Relaxed structures from a DFT study of Zr on Ge's site at the extrinsic stacking fault on (111) in Ge (Fd-3m)

They can include metastable forms, forms that only their symmetry keeps from distorting, and reference structures, such as a clean host or a free molecule. Many lattices were held, and may come from another functional. Learned potentials proposed many of the starting structures, and made any amorphous part.

A periodic cell with the fault and a point defect at one site (167 Ge and 1 Zr atoms), relaxed in r2SCAN:
168
Lattice="12.0491 -6.9566 0 0 13.9131 0 0 0 22.9983" pbc="T T T"
Ge 0.008 0.004 -0.002
Ge 4.01 0.004 -0.002
Ge 2.01 3.47 -0.002
Ge 6.024 -3.478 2.428
Ge 10.03 -3.472 2.441
Ge 8.032 0 2.428
Ge 6.035 3.484 2.441
Ge 10.042 3.479 2.428
Ge 0.001 6.956 2.428
Ge 4.016 6.955 2.428
Ge 8.034 6.956 2.428
Ge 2.009 10.423 2.441
Ge 0.005 0.003 2.473
Ge 4.011 0.002 2.473
Ge 2.008 3.472 2.473
Ge 12.026 -4.624 3.321
Ge 6.031 -1.163 3.26
Ge 10.04 -1.151 3.257
Ge 4.041 2.333 3.321
Ge 8.041 2.316 3.257
Ge 12.044 2.314 3.257
Ge 2.009 5.803 3.26
Ge 6.027 5.805 3.257
Ge 10.037 5.794 3.26
Ge 4.024 9.27 3.257
Ge 8.026 9.273 3.257
Ge 2.009 12.726 3.321
Zr 2.01 1.16 5.598
Ge 6.029 -1.163 5.715
Ge 9.999 -1.118 5.711
Ge 8.089 2.335 5.712
Ge 12.037 2.263 5.712
Ge 2.008 5.802 5.715
Ge 6.067 5.837 5.712
Ge 10.036 5.794 5.715
Ge 4.032 9.218 5.712
Ge 7.979 9.292 5.712
Ge 11.844 -4.519 5.844
Ge 4.226 2.439 5.845
Ge 2.009 12.516 5.845
Ge 8.031 -2.317 6.548
Ge 8.034 4.638 6.549
Ge 2.009 8.113 6.548
Ge 12.003 -2.211 6.566
Ge 6.142 1.146 6.566
Ge 10.043 1.16 6.553
Ge 11.98 4.545 6.565
Ge 4.063 4.745 6.566
Ge 6.026 8.116 6.553
Ge 9.926 8.102 6.565
Ge 4.087 11.499 6.565
Ge 2.009 1.159 8.557
Ge 10.04 -5.789 9.035
Ge 8.033 -2.32 9.028
Ge 12.041 -2.323 9.035
Ge 6.025 1.167 9.036
Ge 10.041 1.159 9.027
Ge 4.024 4.634 9.036
Ge 8.032 4.637 9.029
Ge 2.008 8.116 9.028
Ge 6.025 8.115 9.028
Ge 0.007 11.589 9.035
Ge 4.01 11.589 9.035
Ge 2.008 -1.062 9.735
Ge 0.084 2.269 9.736
Ge 3.931 2.269 9.736
Ge 6.023 -1.16 9.838
Ge 2.007 5.795 9.838
Ge 10.041 5.797 9.838
Ge 8.031 -4.638 9.85
Ge 10.039 -1.159 9.85
Ge 8.033 2.319 9.85
Ge 6.025 5.797 9.85
Ge -0.001 9.273 9.85
Ge 4.016 9.273 9.85
Ge 2.01 -1.135 12.217
Ge 0.023 2.307 12.217
Ge 3.997 2.307 12.217
Ge 8.033 -4.636 12.3
Ge 6.023 -1.158 12.291
Ge 10.041 -1.159 12.3
Ge 8.036 2.32 12.3
Ge 2.01 5.794 12.291
Ge 6.028 5.798 12.3
Ge 10.045 5.799 12.291
Ge 0.002 9.274 12.3
Ge 4.018 9.273 12.3
Ge 6.025 -3.476 13.118
Ge 10.063 -3.491 13.081
Ge 0.01 0.005 13.089
Ge 4.007 0.005 13.089
Ge 8.03 -0.002 13.117
Ge 2.009 3.466 13.089
Ge 6.004 3.465 13.081
Ge 10.042 3.481 13.118
Ge 0.003 6.954 13.118
Ge 4.014 6.954 13.117
Ge 8.037 6.955 13.118
Ge 2.009 10.46 13.081
Ge 6.027 -3.478 15.597
Ge 10.053 -3.485 15.572
Ge 0.004 0.001 15.575
Ge 4.014 0.001 15.576
Ge 8.034 -0.002 15.596
Ge 2.009 3.474 15.576
Ge 6.014 3.471 15.572
Ge 10.04 3.479 15.597
Ge 0.002 6.958 15.597
Ge 4.016 6.958 15.597
Ge 8.033 6.954 15.597
Ge 2.009 10.447 15.572
Ge 8.042 -4.637 16.41
Ge 2.01 -1.154 16.409
Ge 6.022 -1.157 16.412
Ge 10.045 -1.166 16.41
Ge 0.006 2.316 16.409
Ge 4.013 2.316 16.409
Ge 8.027 2.32 16.41
Ge 2.01 5.792 16.412
Ge 6.023 5.79 16.41
Ge 10.047 5.8 16.412
Ge 0.006 9.282 16.41
Ge 4.013 9.281 16.41
Ge 8.039 -4.638 18.871
Ge 2.009 -1.157 18.871
Ge 6.023 -1.158 18.872
Ge 10.045 -1.165 18.871
Ge 0.003 2.317 18.871
Ge 4.015 2.317 18.871
Ge 8.028 2.318 18.871
Ge 2.009 5.794 18.872
Ge 6.022 5.792 18.871
Ge 10.044 5.798 18.873
Ge 0.003 9.28 18.871
Ge 4.014 9.28 18.871
Ge 10.047 -5.798 19.696
Ge 4.016 -2.314 19.697
Ge 8.034 -2.319 19.69
Ge 2.009 1.159 19.696
Ge 6.021 1.159 19.696
Ge 10.042 1.159 19.682
Ge 0.004 4.634 19.697
Ge 4.014 4.634 19.696
Ge 8.034 4.638 19.691
Ge 2.01 8.116 19.69
Ge 6.026 8.116 19.682
Ge 0.003 11.599 19.697
Ge 10.041 1.159 22.144
Ge 6.025 8.116 22.144
Ge 10.048 -5.799 22.16
Ge 4.015 -2.313 22.16
Ge 8.033 -2.319 22.151
Ge 2.008 1.159 22.161
Ge 6.019 1.157 22.16
Ge 0.005 4.633 22.16
Ge 4.012 4.633 22.16
Ge 8.034 4.637 22.152
Ge 2.009 8.116 22.151
Ge 0.002 11.6 22.16
Ge 6.024 -3.478 22.968
Ge 10.043 -3.479 22.977
Ge 8.033 0.001 22.968
Ge 6.025 3.477 22.977
Ge 10.044 3.478 22.968
Ge 0.001 6.955 22.968
Ge 4.018 6.955 22.968
Ge 8.035 6.958 22.968
Ge 2.01 10.436 22.977

A periodic cell with the fault and a point defect at one site (167 Ge and 1 Zr atoms), relaxed in r2SCAN:
168
Lattice="12.0491 -6.9566 0 0 13.9131 0 0 0 22.9983" pbc="T T T"
Zr 0.001 0.892 0.296
Ge 10.047 -3.523 2.422
Ge 4.021 -0.017 2.442
Ge 8.04 -0.027 2.437
Ge 2.002 3.434 2.423
Ge 6.026 3.458 2.439
Ge 10.03 3.452 2.432
Ge 0 6.947 2.436
Ge 4.009 6.929 2.437
Ge 8.028 6.94 2.442
Ge 2.02 10.408 2.432
Ge 6.022 10.414 2.439
Ge 0 13.681 2.612
Ge 10.053 -1.19 3.247
Ge 1.997 5.766 3.247
Ge 6.029 -1.181 3.259
Ge 0 2.23 3.252
Ge 4.02 2.298 3.259
Ge 8.032 2.289 3.258
Ge 6.022 5.775 3.259
Ge 4.019 9.246 3.258
Ge 0.001 9.268 3.258
Ge 8.03 9.255 3.259
Ge 9.972 5.725 3.352
Ge 2.079 12.681 3.352
Ge 6.028 -1.177 5.72
Ge 10.044 -1.182 5.708
Ge -0.001 2.286 5.72
Ge 4.017 2.305 5.719
Ge 8.031 2.299 5.719
Ge 2.005 5.775 5.708
Ge 6.02 5.78 5.72
Ge -0.001 9.259 5.715
Ge 4.018 9.256 5.719
Ge 8.03 9.262 5.718
Ge 10.006 5.763 5.786
Ge 2.042 12.719 5.785
Ge 8.038 -2.331 6.541
Ge 2.017 1.142 6.549
Ge 6.024 1.143 6.541
Ge 10.042 1.141 6.534
Ge 0 4.616 6.533
Ge 4.012 4.625 6.541
Ge 2.007 8.097 6.534
Ge 6.025 8.099 6.541
Ge 10.032 8.099 6.549
Ge 8.005 4.605 6.578
Ge 0 11.574 6.552
Ge 4.045 11.561 6.577
Ge 10.041 -5.798 9.028
Ge 8.037 -2.32 9.023
Ge 2.008 1.158 9.028
Ge 6.022 1.156 9.021
Ge 10.042 1.153 9.015
Ge 0 4.631 9.018
Ge 4.012 4.636 9.023
Ge 8.02 4.625 9.047
Ge 2.007 8.11 9.015
Ge 6.027 8.112 9.02
Ge 0 11.587 9.03
Ge 4.029 11.582 9.046
Ge 8.032 -4.638 9.846
Ge 6.032 -1.159 9.848
Ge 10.045 -1.161 9.845
Ge -0.001 2.316 9.848
Ge 4.016 2.319 9.846
Ge 8.033 2.305 9.847
Ge 2.003 5.795 9.844
Ge 6.016 5.798 9.848
Ge 10.036 5.792 9.843
Ge -0.001 9.267 9.842
Ge 4.015 9.261 9.847
Ge 2.011 12.749 9.844
Ge 8.032 -4.627 12.299
Ge 2.01 -1.153 12.296
Ge 6.029 -1.148 12.297
Ge 10.047 -1.149 12.301
Ge 0.001 2.326 12.3
Ge 4.02 2.329 12.299
Ge 8.04 2.317 12.296
Ge 2.004 5.808 12.301
Ge 6.022 5.809 12.297
Ge 10.041 5.804 12.296
Ge 0.001 9.28 12.294
Ge 4.012 9.274 12.296
Ge 6.014 -3.467 13.103
Ge 10.042 -3.467 13.118
Ge 0 0.007 13.116
Ge 4.018 0.009 13.116
Ge 8.037 0.004 13.125
Ge 2.008 3.49 13.118
Ge 6.036 3.49 13.103
Ge 10.044 3.483 13.114
Ge 0 6.971 13.136
Ge 4.013 6.961 13.125
Ge 8.032 6.965 13.116
Ge 2.006 10.44 13.114
Ge 6.004 -3.452 15.575
Ge 10.042 -3.454 15.597
Ge 0.001 0.013 15.595
Ge 4.018 0.021 15.594
Ge 8.035 0.016 15.604
Ge 2.009 3.503 15.596
Ge 6.046 3.505 15.575
Ge 10.045 3.492 15.592
Ge 0 6.995 15.623
Ge 4.015 6.973 15.604
Ge 8.032 6.978 15.595
Ge 2.006 10.449 15.592
Ge 8.012 -4.602 16.38
Ge 2.011 -1.147 16.41
Ge 6.024 -1.14 16.418
Ge 10.046 -1.135 16.43
Ge 0.001 2.336 16.413
Ge 8.04 2.337 16.42
Ge 4.04 2.354 16.379
Ge 2.006 5.821 16.43
Ge 6.028 5.817 16.418
Ge 10.04 5.809 16.41
Ge 4.012 9.293 16.42
Ge 0.002 9.322 16.458
Ge 7.99 -4.585 18.822
Ge 4.06 2.371 18.82
Ge 2 -1.152 18.864
Ge 6.02 -1.136 18.878
Ge 10.048 -1.122 18.889
Ge 0 2.338 18.871
Ge 8.043 2.343 18.879
Ge 2.002 5.834 18.889
Ge 6.029 5.821 18.878
Ge 10.05 5.804 18.864
Ge 4.006 9.3 18.88
Ge 0.001 9.37 18.932
Ge 9.985 -5.764 19.579
Ge 2.067 1.194 19.578
Ge 4.015 -2.295 19.7
Ge 8.036 -2.287 19.69
Ge 6.035 1.184 19.689
Ge 10.058 1.203 19.712
Ge 0.001 4.654 19.693
Ge 4.015 4.669 19.689
Ge 8.036 4.661 19.7
Ge 6.016 8.14 19.689
Ge 1.993 8.158 19.711
Ge 0.001 11.693 19.831
Ge 2.213 1.078 21.992
Ge 9.836 8.035 21.993
Ge 8.039 -2.297 22.151
Ge 6.092 1.171 22.151
Ge 10.09 1.247 22.172
Ge 0 4.626 22.153
Ge 8.035 4.626 22.163
Ge 4.01 4.658 22.151
Ge 5.958 8.127 22.152
Ge 1.961 8.203 22.172
Ge 4.014 11.584 22.162
Ge 0.001 12.07 22.324
Ge 10.026 -3.528 22.94
Ge 2.022 3.427 22.942
Ge 6.028 -3.473 22.978
Ge 4.135 -0.022 22.977
Ge 8.1 0.037 22.977
Ge 6.021 3.482 22.979
Ge 10.132 3.608 22.973
Ge 7.916 6.934 22.977
Ge 0.001 6.967 22.977
Ge 3.95 6.993 22.976
Ge 1.918 10.564 22.973

A periodic cell with the fault and a point defect at one site (167 Ge and 1 Zr atoms), relaxed in r2SCAN:
168
Lattice="12.0491 -6.9566 0 0 13.9131 0 0 0 22.9983" pbc="T T T"
Ge 10.036 -3.474 2.431
Ge 0 0.002 2.436
Ge 4.016 0.007 2.445
Ge 8.033 0.002 2.436
Ge 12.044 0.004 2.431
Ge 2.013 3.477 2.445
Ge 6.02 3.477 2.445
Ge 10.046 3.483 2.431
Ge 4.017 6.958 2.436
Ge 8.038 6.96 2.431
Ge 2.009 10.431 2.431
Ge 6.024 10.431 2.431
Ge 12.043 -4.632 3.246
Ge 6.026 -1.165 3.246
Ge 8.04 2.324 3.246
Ge 2.003 5.803 3.246
Ge 6.032 5.803 3.246
Ge 2.009 12.748 3.246
Ge 8.033 -4.636 3.252
Ge 10.041 -1.157 3.255
Ge 4.017 2.321 3.288
Ge 10.043 5.8 3.254
Ge 0.001 9.277 3.252
Ge 4.017 9.276 3.255
Ge 8.033 -4.637 5.71
Ge 12.032 -4.63 5.699
Ge 6.027 -1.176 5.698
Ge 10.04 -1.158 5.713
Ge 8.049 2.327 5.698
Ge 1.994 5.81 5.699
Ge 6.038 5.81 5.699
Ge 10.04 5.798 5.713
Ge 0 9.277 5.71
Ge 4.016 9.276 5.713
Ge 2.005 12.737 5.699
Ge 4.016 2.32 5.763
Ge 4.017 -2.318 6.536
Ge 8.037 -2.322 6.538
Ge 1.967 1.137 6.515
Ge 6.066 1.138 6.514
Ge 10.048 1.16 6.538
Ge 0 4.64 6.536
Ge 8.033 4.64 6.536
Ge 12.045 4.635 6.538
Ge 4.017 4.687 6.515
Ge 2.006 8.124 6.538
Ge 6.027 8.124 6.539
Ge 10.035 8.116 6.538
Ge 4.018 -2.314 9.017
Ge 8.062 -2.347 9.018
Ge 1.839 1.064 8.972
Ge 6.193 1.065 8.972
Ge 10.08 1.152 9.018
Ge 0.004 4.639 9.017
Ge 8.032 4.639 9.017
Ge 12.022 4.611 9.018
Ge 4.017 4.834 8.972
Ge 10.003 8.108 9.018
Ge 1.997 8.158 9.018
Ge 6.036 8.157 9.018
Zr 4.016 2.321 9.719
Ge 11.987 -4.64 9.845
Ge 6.061 -1.21 9.844
Ge 10.047 -1.16 9.843
Ge 8.095 2.317 9.843
Ge 10.038 5.797 9.844
Ge 1.981 5.857 9.844
Ge 6.053 5.855 9.844
Ge 4.017 9.283 9.843
Ge 1.974 12.704 9.845
Ge 8.033 -4.636 9.852
Ge 0 9.278 9.852
Ge 8.034 -4.635 12.304
Ge 2.008 -1.157 12.303
Ge 6.028 -1.156 12.302
Ge 10.045 -1.158 12.299
Ge 0.001 2.321 12.303
Ge 8.034 2.321 12.302
Ge 2.011 5.801 12.302
Ge 6.025 5.801 12.302
Ge 10.04 5.799 12.299
Ge 0.001 9.278 12.304
Ge 4.018 9.282 12.299
Ge 4.017 2.321 12.365
Ge 12.047 -6.956 13.122
Ge 6.025 -3.474 13.124
Ge 10.042 -3.477 13.124
Ge 4.017 -0.007 13.148
Ge 8.037 0.001 13.122
Ge 2.001 3.485 13.147
Ge 6.032 3.485 13.147
Ge 10.04 3.48 13.124
Ge 0.002 6.958 13.124
Ge 4.017 6.963 13.121
Ge 8.032 6.958 13.124
Ge 2.008 10.438 13.124
Ge 6.026 -3.477 15.604
Ge 10.041 -3.475 15.603
Ge 0 0.002 15.604
Ge 4.017 -0.01 15.622
Ge 8.034 0.002 15.603
Ge 1.998 3.487 15.622
Ge 6.036 3.487 15.622
Ge 10.043 3.481 15.603
Ge 0 6.96 15.604
Ge 4.017 6.96 15.603
Ge 8.035 6.96 15.603
Ge 2.009 10.436 15.603
Ge 8.034 -4.635 16.425
Ge 12.045 -4.637 16.432
Ge 6.031 -1.161 16.432
Ge 10.043 -1.157 16.426
Ge 4.018 2.322 16.42
Ge 8.04 2.319 16.432
Ge 2.009 5.807 16.432
Ge 6.027 5.806 16.432
Ge 10.042 5.8 16.425
Ge 0.002 9.278 16.425
Ge 4.018 9.279 16.425
Ge 2.005 12.752 16.432
Ge 8.033 -4.636 18.883
Ge 12.048 -4.638 18.887
Ge 2.006 -1.158 18.887
Ge 6.027 -1.158 18.887
Ge 10.043 -1.158 18.884
Ge 4.017 2.321 18.879
Ge 8.034 2.319 18.887
Ge 2.009 5.801 18.887
Ge 6.024 5.801 18.887
Ge 10.04 5.798 18.883
Ge 0 9.277 18.883
Ge 4.017 9.279 18.883
Ge 10.04 -5.796 19.701
Ge 4.017 -2.315 19.702
Ge 8.036 -2.317 19.702
Ge 2.01 1.162 19.702
Ge 6.024 1.162 19.702
Ge 10.043 1.16 19.701
Ge 0.002 4.639 19.702
Ge 4.017 4.638 19.702
Ge 8.032 4.639 19.702
Ge 2.009 8.12 19.701
Ge 6.025 8.12 19.701
Ge -0.001 11.596 19.701
Ge 10.041 -5.795 22.158
Ge 4.016 -2.315 22.161
Ge 8.033 -2.316 22.158
Ge 2.009 1.162 22.16
Ge 6.024 1.162 22.16
Ge 10.04 1.161 22.157
Ge 0.002 4.638 22.161
Ge 4.016 4.639 22.16
Ge 8.031 4.638 22.161
Ge 2.009 8.117 22.157
Ge 6.024 8.117 22.157
Ge 0 11.596 22.158
Ge 6.025 -3.478 22.974
Ge 10.04 -3.475 22.973
Ge 0.001 0.002 22.977
Ge 4.017 0.005 22.983
Ge 8.033 0.002 22.977
Ge 2.011 3.479 22.983
Ge 6.023 3.479 22.983
Ge 10.043 3.481 22.973
Ge -0.001 6.959 22.974
Ge 4.017 6.959 22.977
Ge 8.035 6.959 22.973
Ge 2.009 10.435 22.973

A periodic cell with the fault and a point defect at one site (167 Ge and 1 Zr atoms), relaxed in r2SCAN:
168
Lattice="12.0491 -6.9566 0 0 13.9131 0 0 0 22.9983" pbc="T T T"
Ge 6.022 -3.478 2.438
Ge 10.039 -3.477 2.438
Ge -0.001 0.001 2.446
Ge 8.03 0.001 2.445
Ge 12.047 0 2.438
Ge 10.039 3.479 2.438
Ge 4.015 6.956 2.445
Ge 8.031 6.957 2.438
Ge 2.006 10.435 2.438
Ge 4.014 0.003 2.465
Ge 2.008 3.478 2.466
Ge 6.021 3.478 2.465
Ge 8.031 -4.637 3.253
Ge 12.045 -4.638 3.27
Ge 6.025 -1.16 3.269
Ge 10.04 -1.159 3.258
Ge 4.015 2.32 3.312
Ge 8.034 2.319 3.27
Ge 12.047 2.32 3.253
Ge 2.006 5.801 3.27
Ge 6.024 5.8 3.27
Ge 10.039 5.797 3.258
Ge 4.015 9.277 3.258
Ge 2.005 12.753 3.27
Ge 8.031 -4.637 5.709
Ge 12.042 -4.625 5.731
Ge 6.014 -1.169 5.73
Ge 10.033 -1.156 5.715
Ge 8.035 2.331 5.73
Ge 12.047 2.32 5.709
Ge 1.993 5.795 5.73
Ge 6.035 5.796 5.73
Ge 10.043 5.8 5.716
Ge 4.014 9.269 5.716
Ge 2.014 12.744 5.731
Ge 4.015 2.32 5.815
Ge 8.033 -2.323 6.543
Ge 10.046 1.161 6.543
Ge 12.045 4.634 6.543
Ge 2.004 8.121 6.544
Ge 6.026 8.122 6.544
Ge 10.034 8.116 6.544
Ge 12.036 -2.312 6.554
Ge 1.941 1.123 6.63
Ge 6.089 1.122 6.63
Ge 8.042 4.644 6.555
Ge 4.014 4.715 6.63
Ge 4.015 11.582 6.555
Zr 4.014 2.319 8.778
Ge 8.075 -2.357 9.017
Ge 4.016 -2.316 9.031
Ge 10.093 1.141 9.017
Ge 0.001 4.639 9.031
Ge 8.031 4.639 9.031
Ge 12.004 4.601 9.017
Ge 9.985 8.098 9.017
Ge 1.994 8.174 9.018
Ge 6.033 8.173 9.017
Ge 1.795 1.038 9.14
Ge 6.231 1.04 9.14
Ge 4.015 4.879 9.14
Ge 8.03 -4.637 9.86
Ge 11.933 -4.628 9.878
Ge 6.074 -1.262 9.878
Ge 10.046 -1.162 9.856
Ge 8.145 2.328 9.877
Ge 12.046 2.32 9.86
Ge 10.034 5.795 9.857
Ge 1.943 5.894 9.878
Ge 6.087 5.892 9.877
Ge 4.014 9.284 9.856
Ge 1.956 12.651 9.878
Ge 4.016 2.321 11.773
Ge 8.032 -4.637 12.313
Ge 2.019 -1.165 12.322
Ge 6.011 -1.165 12.322
Ge 10.038 -1.157 12.31
Ge -0.001 2.334 12.322
Ge 8.031 2.334 12.322
Ge 1.995 5.791 12.322
Ge 6.035 5.791 12.322
Ge 10.041 5.799 12.31
Ge -0.001 9.277 12.314
Ge 4.015 9.274 12.31
Ge 4.014 0.111 13.001
Ge 2.102 3.424 13.001
Ge 5.927 3.424 13.001
Ge 10.036 -3.473 13.136
Ge 0 0.002 13.116
Ge 8.028 0.002 13.116
Ge 12.041 0.002 13.137
Ge 10.042 3.483 13.136
Ge 4.014 6.954 13.117
Ge 8.035 6.958 13.136
Ge 2.009 10.431 13.136
Ge 6.02 10.431 13.136
Ge 4.015 0.03 15.514
Ge 2.032 3.464 15.515
Ge 5.997 3.464 15.515
Ge 6.022 -3.477 15.612
Ge 10.04 -3.477 15.612
Ge 8.033 0 15.597
Ge 12.047 0 15.612
Ge 10.038 3.479 15.612
Ge 4.015 6.96 15.597
Ge 8.031 6.956 15.612
Ge 12.045 6.956 15.597
Ge 2.007 10.436 15.612
Ge 8.031 -4.637 16.433
Ge 10.039 -1.158 16.43
Ge 2.024 -1.143 16.393
Ge 6.006 -1.143 16.393
Ge 0.02 2.328 16.394
Ge 4.015 2.32 16.404
Ge 8.01 2.327 16.394
Ge 12.048 2.32 16.433
Ge 2.012 5.776 16.394
Ge 6.019 5.776 16.394
Ge 10.041 5.799 16.43
Ge 4.015 9.276 16.43
Ge 8.031 -4.637 18.888
Ge 2.015 -1.152 18.861
Ge 6.014 -1.152 18.861
Ge 10.04 -1.16 18.887
Ge 0.009 2.323 18.861
Ge 4.015 2.319 18.866
Ge 8.02 2.323 18.862
Ge 12.047 2.319 18.888
Ge 2.009 5.786 18.862
Ge 6.02 5.786 18.862
Ge 10.038 5.797 18.887
Ge 4.014 9.277 18.887
Ge 10.048 -5.792 19.693
Ge 4.015 -2.311 19.699
Ge 8.024 -2.313 19.692
Ge 2.011 1.163 19.694
Ge 6.019 1.162 19.694
Ge 10.031 1.164 19.692
Ge 0.005 4.635 19.699
Ge 4.015 4.633 19.694
Ge 8.026 4.635 19.699
Ge 2.008 8.108 19.693
Ge 6.022 8.108 19.692
Ge 0.006 11.6 19.693
Ge 10.043 -5.796 22.155
Ge 4.014 -2.31 22.163
Ge 8.028 -2.315 22.155
Ge 2.007 1.161 22.159
Ge 6.021 1.16 22.159
Ge 10.035 1.161 22.155
Ge 0.005 4.634 22.164
Ge 4.014 4.637 22.159
Ge 8.023 4.634 22.164
Ge 2.008 8.113 22.155
Ge 6.021 8.112 22.155
Ge 0 11.598 22.155
Ge 6.022 -3.478 22.975
Ge 10.04 -3.477 22.975
Ge 0.001 0.002 22.983
Ge 4.015 0.011 22.993
Ge 8.029 0.002 22.982
Ge 12.047 0 22.975
Ge 2.015 3.474 22.993
Ge 6.014 3.474 22.993
Ge 10.039 3.48 22.975
Ge 4.015 6.954 22.982
Ge 8.032 6.957 22.975
Ge 2.007 10.435 22.975

A periodic cell with the fault and a point defect at one site (167 Ge and 1 Zr atoms), relaxed in r2SCAN:
168
Lattice="12.0491 -6.9566 0 0 13.9131 0 0 0 22.9983" pbc="T T T"
Ge 6.024 -3.478 2.44
Ge 10.027 -3.471 2.414
Ge 4.021 -0.003 2.432
Ge 8.032 0 2.439
Ge 2.011 3.478 2.432
Ge 6.044 3.485 2.413
Ge 10.047 3.478 2.439
Ge 0.003 6.951 2.44
Ge 4.019 6.95 2.439
Ge 8.039 6.956 2.439
Ge 2.011 10.414 2.414
Ge 0.002 13.91 2.433
Ge 12.032 -4.627 3.219
Ge 4.04 2.329 3.218
Ge 2.012 12.728 3.219
Ge 8.033 -4.637 3.253
Ge 6.026 -1.16 3.262
Ge 10.04 -1.16 3.253
Ge 8.039 2.32 3.253
Ge 2.011 5.793 3.261
Ge 6.032 5.796 3.252
Ge 10.047 5.797 3.261
Ge 0.004 9.27 3.253
Ge 4.019 9.269 3.253
Ge 8.033 -4.638 5.712
Ge 12.025 -4.625 5.667
Ge 6.025 -1.161 5.722
Ge 10.04 -1.162 5.712
Ge 4.043 2.331 5.667
Ge 8.036 2.319 5.712
Ge 2.01 5.792 5.722
Ge 6.03 5.795 5.712
Ge 10.045 5.796 5.721
Ge 0.003 9.27 5.712
Ge 4.017 9.27 5.712
Ge 2.01 12.721 5.667
Ge 2.01 1.157 6.376
Ge 10.041 -5.794 6.537
Ge 8.034 -2.321 6.539
Ge 12.046 -2.321 6.537
Ge 6.03 1.163 6.537
Ge 10.043 1.157 6.535
Ge 4.026 4.635 6.537
Ge 8.037 4.636 6.539
Ge 2.011 8.112 6.539
Ge 6.027 8.114 6.535
Ge 0.006 11.587 6.537
Ge 4.016 11.587 6.537
Ge 8.03 -2.317 9.019
Ge 12.022 -2.284 9.021
Zr 2.012 1.158 8.987
Ge 6.073 1.165 9.02
Ge 10.044 1.157 9.014
Ge 8.039 4.637 9.018
Ge 12.034 4.593 9.02
Ge 4.049 4.673 9.02
Ge 2.011 8.108 9.019
Ge 6.028 8.114 9.014
Ge 9.998 8.121 9.02
Ge 4.036 11.548 9.02
Ge 6.023 -1.16 9.843
Ge 10.02 -1.139 9.846
Ge 8.065 2.326 9.846
Ge 12.046 2.286 9.845
Ge 2.01 5.792 9.843
Ge 6.051 5.817 9.846
Ge 10.044 5.796 9.843
Ge 4.027 9.241 9.846
Ge 8.006 9.284 9.846
Ge 11.925 -4.567 9.899
Ge 4.147 2.391 9.899
Ge 2.011 12.606 9.899
Ge 8.033 -4.637 12.302
Ge 12.02 -4.62 12.337
Ge 6.029 -1.162 12.298
Ge 10.041 -1.159 12.302
Ge 4.052 2.336 12.338
Ge 8.039 2.319 12.302
Ge 2.012 5.797 12.299
Ge 6.031 5.797 12.302
Ge 10.043 5.795 12.298
Ge 0.003 9.27 12.301
Ge 4.02 9.27 12.302
Ge 2.011 12.715 12.337
Ge 4.02 -0.003 13.119
Ge 8.034 0.001 13.123
Ge 2.01 3.478 13.119
Ge 10.046 3.475 13.123
Ge 0.001 6.952 13.123
Ge 4.021 6.952 13.123
Ge 8.036 6.957 13.123
Ge 6.024 10.432 13.123
Ge 0.001 13.91 13.118
Ge 10.019 -3.466 13.158
Ge 6.051 3.49 13.159
Ge 2.011 10.405 13.158
Ge 10.03 -3.472 15.628
Ge 0.003 -0.002 15.598
Ge 4.019 -0.002 15.598
Ge 8.034 0 15.603
Ge 2.011 3.476 15.598
Ge 6.041 3.484 15.628
Ge 10.047 3.477 15.603
Ge 0.001 6.952 15.604
Ge 4.021 6.952 15.603
Ge 8.037 6.957 15.603
Ge 2.011 10.417 15.628
Ge 6.024 10.433 15.604
Ge 6.026 -1.16 16.421
Ge 10.041 -1.152 16.435
Ge 0.001 2.319 16.422
Ge 4.022 2.319 16.422
Ge 8.045 2.316 16.435
Ge 12.047 2.311 16.435
Ge 2.012 5.794 16.421
Ge 6.031 5.804 16.435
Ge 10.046 5.797 16.421
Ge 4.025 9.267 16.435
Ge 8.028 9.272 16.435
Ge 2.012 12.749 16.422
Ge 2.01 -1.161 18.88
Ge 6.025 -1.16 18.877
Ge 10.042 -1.157 18.889
Ge 0.003 2.317 18.88
Ge 4.019 2.317 18.88
Ge 8.04 2.316 18.889
Ge 2.011 5.793 18.877
Ge 6.028 5.8 18.889
Ge 10.046 5.797 18.877
Ge -0.001 9.27 18.889
Ge 4.022 9.27 18.889
Ge 8.031 9.272 18.889
Ge 10.044 -5.799 19.697
Ge 4.02 -2.321 19.697
Ge 8.031 -2.318 19.695
Ge 2.011 1.157 19.699
Ge 6.028 1.158 19.697
Ge 10.044 1.158 19.714
Ge 0.003 4.636 19.697
Ge 4.019 4.636 19.697
Ge 8.041 4.639 19.695
Ge 2.011 8.109 19.695
Ge 6.028 8.115 19.713
Ge 0.003 11.593 19.697
Ge 8.044 4.64 22.15
Ge 10.044 -5.799 22.154
Ge 8.028 -2.317 22.15
Ge 2.011 1.157 22.158
Ge 6.028 1.158 22.154
Ge 10.044 1.157 22.169
Ge 0.002 4.636 22.154
Ge 4.02 4.636 22.154
Ge 2.011 8.105 22.15
Ge 6.028 8.114 22.169
Ge 0.003 11.591 22.155
Ge 4.019 11.591 22.154
Ge 6.026 -3.478 22.98
Ge 10.036 -3.475 22.959
Ge 4.022 -0.003 22.973
Ge 8.034 -0.001 22.979
Ge 2.012 3.478 22.973
Ge 6.037 3.482 22.959
Ge 10.046 3.479 22.979
Ge 0.005 6.952 22.979
Ge 4.019 6.952 22.979
Ge 8.039 6.955 22.979
Ge 2.012 10.423 22.959
Ge 0.002 13.91 22.974
